Relaxed structures: Cmcm LaRh(010) on Fm-3m SrO(100)

4 cells of LaRh(010) on 5 of SrO(100), with [001] along [01-3]; the film is strained by +2.6% and −0.7% in the plane and −1.3% along its normal. The learned potential PET-MAD placed the film on the substrate, for up to three pairs of terminations. DFT then relaxed up to 6 Å on each side of the interface, with the rest of the substrate held and the rest of the film rigid, and the same atoms of each slab alone.

The interface (16 La, 35 O, 16 Rh and 35 Sr atoms), relaxed in r2SCAN+rVV10:
102
Lattice="3.6408 7.2816 0 -7.2816 3.6408 0 0 0 40.32" pbc="T T F"
Sr 0 0 6.821
Sr -3.641 3.641 6.821
Sr 0 3.641 6.821
Sr -3.641 7.282 6.821
Sr 0 7.282 6.821
O -1.821 1.816 6.892
O -5.462 5.457 6.892
O -1.822 5.457 6.892
O 1.819 5.457 6.892
O -1.822 9.098 6.892
O -0.001 0.001 9.372
Sr -1.82 1.822 9.371
O -3.642 3.642 9.372
O -0.001 3.642 9.372
Sr -5.461 5.463 9.371
Sr -1.82 5.463 9.371
Sr 1.821 5.463 9.371
O -3.642 7.283 9.372
O -0.001 7.283 9.372
Sr -1.82 9.104 9.371
Sr 0 0 11.952
O -1.82 1.82 11.952
Sr -3.641 3.641 11.952
Sr 0 3.641 11.952
O -5.461 5.461 11.952
O -1.82 5.461 11.952
O 1.82 5.461 11.952
Sr -3.641 7.282 11.952
Sr 0 7.282 11.952
O -1.82 9.102 11.952
O 0 0 14.527
Sr -1.82 1.82 14.527
O -3.641 3.641 14.527
O 0 3.641 14.527
Sr -5.461 5.461 14.527
Sr -1.82 5.461 14.527
Sr 1.82 5.461 14.527
O -3.641 7.282 14.527
O 0 7.282 14.527
Sr -1.82 9.102 14.527
Sr 0 0 17.101
O -1.82 1.82 17.101
Sr -3.641 3.641 17.101
Sr 0 3.641 17.101
O -5.461 5.461 17.101
O -1.82 5.461 17.101
O 1.82 5.461 17.101
Sr -3.641 7.282 17.101
Sr 0 7.282 17.101
O -1.82 9.102 17.101
Sr -5.461 5.46 19.646
Sr -1.82 1.786 19.666
O -3.609 3.646 19.681
O -0.032 3.634 19.682
Sr -1.82 5.494 19.667
Sr 1.786 5.461 19.67
O -3.651 7.313 19.679
O 0 7.28 19.664
Sr -1.787 9.1 19.67
O -3.632 10.889 19.677
O -5.462 5.457 22.09
O -1.728 1.7 22.237
Sr -0.081 3.568 22.187
Sr -3.561 3.708 22.186
O -1.914 5.578 22.239
Sr -3.715 7.349 22.178
Sr -3.568 10.85 22.176
O 1.719 5.364 22.268
Sr -0.001 7.282 22.314
O -1.721 9.195 22.262
Rh -5.466 5.449 24.309
La -1.179 1.277 24.899
La -4.938 2.568 24.933
La 1.292 4.724 24.932
La -2.457 6.002 24.9
Rh -0.002 7.29 25.579
Rh -1.82 3.64 25.735
Rh -3.644 9.094 25.98
Rh -6.228 4.241 26.901
Rh -4.713 6.658 26.866
Rh -2.871 1.795 27.59
Rh -0.775 5.495 27.588
La -0.013 2.773 28.075
La -3.633 4.513 28.076
La 1.814 6.444 28.107
La -1.821 8.126 28.108
La -2.733 1.822 30.617
La -6.373 3.642 30.617
La -0.912 5.463 30.617
La -4.553 7.283 30.617
Rh 0 2.731 31.144
Rh -3.64 4.551 31.144
Rh 1.821 6.371 31.144
Rh -1.82 8.192 31.144
Rh -0.907 0.906 33.125
Rh -4.548 2.727 33.125
Rh 0.913 4.547 33.125
Rh -2.728 6.368 33.125
La -1.819 3.64 33.7
La -5.46 5.46 33.7
La 0.001 7.281 33.7
La -3.64 9.101 33.7

The strained slab of Cmcm LaRh(010) alone (16 La and 16 Rh atoms), relaxed in r2SCAN+rVV10:
32
Lattice="3.6408 7.2816 0 -7.2816 3.6408 0 0 0 21.6" pbc="T T F"
La -0.911 0.898 6.367
La -4.555 2.729 6.368
La 0.902 4.543 6.368
La -2.728 6.367 6.367
Rh -1.529 3.49 6.97
Rh -5.17 5.308 6.97
Rh -0.3 7.418 6.968
Rh -3.935 9.25 6.968
Rh -2.74 1.816 8.914
Rh -6.378 3.64 8.922
Rh -0.917 5.456 8.922
Rh -4.557 7.281 8.914
La 0.046 2.7 9.509
La -3.595 4.521 9.509
La 1.76 6.395 9.51
La -1.881 8.215 9.51
La -2.739 1.817 12.011
La -6.379 3.638 12.011
La -0.918 5.458 12.011
La -4.559 7.279 12.011
Rh -0.005 2.726 12.538
Rh -3.646 4.547 12.538
Rh 1.815 6.367 12.538
Rh -1.826 8.187 12.538
Rh -0.913 0.902 14.518
Rh -4.554 2.722 14.518
Rh 0.907 4.543 14.518
Rh -2.734 6.363 14.518
La -1.825 3.636 15.094
La -5.466 5.456 15.094
La -0.005 7.277 15.094
La -3.646 9.097 15.094
